Relaxed surfaces of GaSbCdS (Pmn21)

Miller indices refer to the conventional cell with roughly a = 4.2 Å, b = 7.4 Å, c = 6.9 Å. A slab's termination, or an adsorbate's site, needn't be the most stable one. Unless it was free, the lattice is the bulk crystal's, which may come from another functional.

A (100) slab (6 Cd, 6 Ga, 6 S and 6 Sb atoms), relaxed in r2SCAN:
24
Lattice="6.9969 0 0 0 7.262 0 0 0 25.0256" pbc="T T F"
Sb 0.985 0.342 6.807
S 4.243 2.995 7.276
Ga 3.304 1.007 7.706
Cd 6.709 2.601 7.728
Ga 0.256 6.601 9.142
Cd 3.345 4.218 9.346
Sb 4.59 6.704 9.346
S 0.752 4.297 9.363
Sb 1.055 0.527 11.373
Ga 3.689 0.701 11.497
S 4.274 2.968 11.457
Cd 6.879 3.057 11.489
Cd 3.38 4.206 13.537
Ga 0.191 6.561 13.528
S 0.776 4.294 13.568
Sb 4.553 6.735 13.653
Sb 1.092 0.558 15.679
S 4.251 2.965 15.662
Cd 6.843 3.044 15.68
Ga 3.754 0.661 15.884
Cd 3.21 4.661 17.297
Ga 6.802 6.255 17.319
S 0.745 4.267 17.75
Sb 4.483 6.92 18.218

A (110) slab (6 Cd, 6 Ga, 6 S and 6 Sb atoms), relaxed in r2SCAN:
24
Lattice="6.9969 0 0 0 8.4184 0 0 0 23.0193" pbc="T T F"
Sb 0.914 3.647 6.747
S 0.705 7.936 7.245
Ga 3.234 3.763 7.791
Cd 3.087 7.9 7.856
Ga 0.306 1.56 8.262
Cd 6.978 5.723 8.365
Sb 4.628 1.674 8.501
S 4.264 5.698 8.474
Sb 1.075 1.552 10.803
S 0.791 5.845 10.883
Ga 3.711 1.691 10.999
Cd 3.389 5.77 10.971
Cd 6.888 3.725 12.048
Ga 0.213 7.805 12.02
S 4.29 3.651 12.136
Sb 4.573 7.943 12.216
S 0.765 3.797 14.545
Sb 1.13 7.822 14.518
Cd 3.48 3.772 14.654
Ga 3.805 7.935 14.758
Cd 6.586 1.595 15.163
Ga 6.733 5.732 15.228
S 4.203 1.559 15.774
Sb 4.412 5.849 16.273

A (130) slab (10 Cd, 10 Ga, 10 S and 10 Sb atoms), relaxed in r2SCAN:
40
Lattice="6.9969 0 0 0 14.6946 0 0 0 22.9895" pbc="T T F"
Sb 0.993 2.432 6.94
Sb 4.523 14.374 7.07
S 4.202 6.776 7.17
S 0.747 9.375 7.305
Ga 0.009 0.167 7.683
Ga 3.357 1.871 7.827
Cd 3.176 8.964 7.774
Cd 6.488 7.299 7.892
Ga 0.193 10.576 9.201
Sb 1.092 13.083 9.25
Cd 3.399 5.733 9.348
Ga 3.728 13.274 9.346
S 4.293 3.265 9.394
Cd 6.947 3.261 9.4
Sb 4.56 10.751 9.377
S 0.776 5.767 9.486
Sb 1.062 9.433 11.423
S 4.299 14.32 11.388
Cd 6.908 14.346 11.439
Ga 0.217 6.923 11.451
Ga 3.716 9.51 11.539
S 0.801 2.113 11.601
Cd 3.41 2.086 11.551
Sb 4.561 6.999 11.566
S 4.274 10.666 13.504
Ga 0.229 3.159 13.643
Sb 1.062 5.682 13.613
Cd 6.897 10.7 13.642
S 0.794 13.167 13.596
Cd 3.448 13.172 13.589
Sb 4.591 3.35 13.74
Ga 3.692 5.856 13.788
Cd 2.99 9.134 15.098
Cd 6.675 7.468 15.215
Ga 6.856 14.561 15.163
Ga 3.507 1.571 15.306
S 4.246 7.057 15.685
S 0.704 9.656 15.82
Sb 1.025 2.059 15.919
Sb 4.491 14 16.05

A (120) slab (8 Cd, 8 Ga, 8 S and 8 Sb atoms), relaxed in r2SCAN with the first 13 atoms held:
32
Lattice="6.9969 0 0 0 11.1923 0 0 0 24.5803" pbc="T T F"
Ga 3.645 5.325 10.088
Ga 0.146 2.776 10.381
Sb 4.516 2.891 10.516
Cd 3.318 9.213 11.367
S 0.717 9.255 11.417
S 4.215 6.797 11.815
Cd 6.817 6.839 11.864
Sb 1.018 1.969 12.716
Ga 3.645 2.084 12.851
Ga 0.146 10.728 13.144
Sb 4.516 10.843 13.279
Cd 3.318 5.973 14.13
S 0.717 6.015 14.18
Sb 0.875 8.666 6.819
Sb 4.417 5.951 7.614
Ga 3.221 8.245 7.808
Ga 6.891 6.624 8.048
S 0.633 1.312 8.66
S 4.207 9.953 9.021
Cd 6.89 10.074 9.042
Cd 3.027 1.03 9.147
Sb 1.013 5.223 9.947
S 4.205 3.549 14.585
Cd 6.833 3.584 14.681
Ga 6.696 7.648 15.433
Sb 1.052 9.875 15.492
Ga 3.743 9.873 15.633
Cd 2.918 2.244 16.392
Sb 4.337 7.4 16.354
Cd 6.583 0.673 16.762
S 0.638 2.921 16.999
S 4.171 0.29 17.28
